Relaxed surfaces of BeCd3S4 (P-43m)

Miller indices refer to the conventional cell with roughly a = 5.6 Å. A slab's termination, or an adsorbate's site, needn't be the most stable one. Unless it was free, the lattice is the bulk crystal's, which may come from another functional.

A (110) slab (5 Be, 15 Cd and 20 S atoms), relaxed in r2SCAN+rVV10 with the first 16 atoms held:
40
Lattice="5.5914 0 0 0 7.9074 0 0 0 32.3949" pbc="T T F"
Be 0 0 13.344
S 4.351 1.754 13.344
Cd 0 3.954 13.344
S 4.351 6.154 13.344
S 1.24 0 15.097
Cd 2.796 1.977 15.321
Cd 2.796 5.931 15.321
S 1.24 3.954 15.544
Cd 0 0 17.298
S 4.351 2.2 17.298
Be 0 3.954 17.298
S 4.351 5.707 17.298
S 1.24 3.954 19.051
Cd 2.796 1.977 19.274
Cd 2.796 5.931 19.274
S 1.24 0 19.498
S 1.37 0 7.122
S 0.915 3.954 7.494
Cd 2.444 2.076 7.828
Cd 2.444 5.832 7.828
Cd 0.031 0 9.251
Be 5.558 3.954 9.347
S 4.339 2.185 9.407
S 4.339 5.722 9.407
S 1.232 3.954 11.125
Cd 2.772 1.954 11.398
Cd 2.772 5.953 11.398
S 1.186 0 11.56
Be 5.586 0 21.232
Cd 5.555 3.954 21.208
S 4.324 1.748 21.285
S 4.324 6.16 21.285
S 1.272 0 22.959
Cd 2.807 1.976 23.353
S 1.227 3.954 23.413
Cd 2.807 5.932 23.353
Be 5.239 3.954 24.732
Cd 5.217 0 24.833
S 4.309 2.242 25.364
S 4.309 5.665 25.364
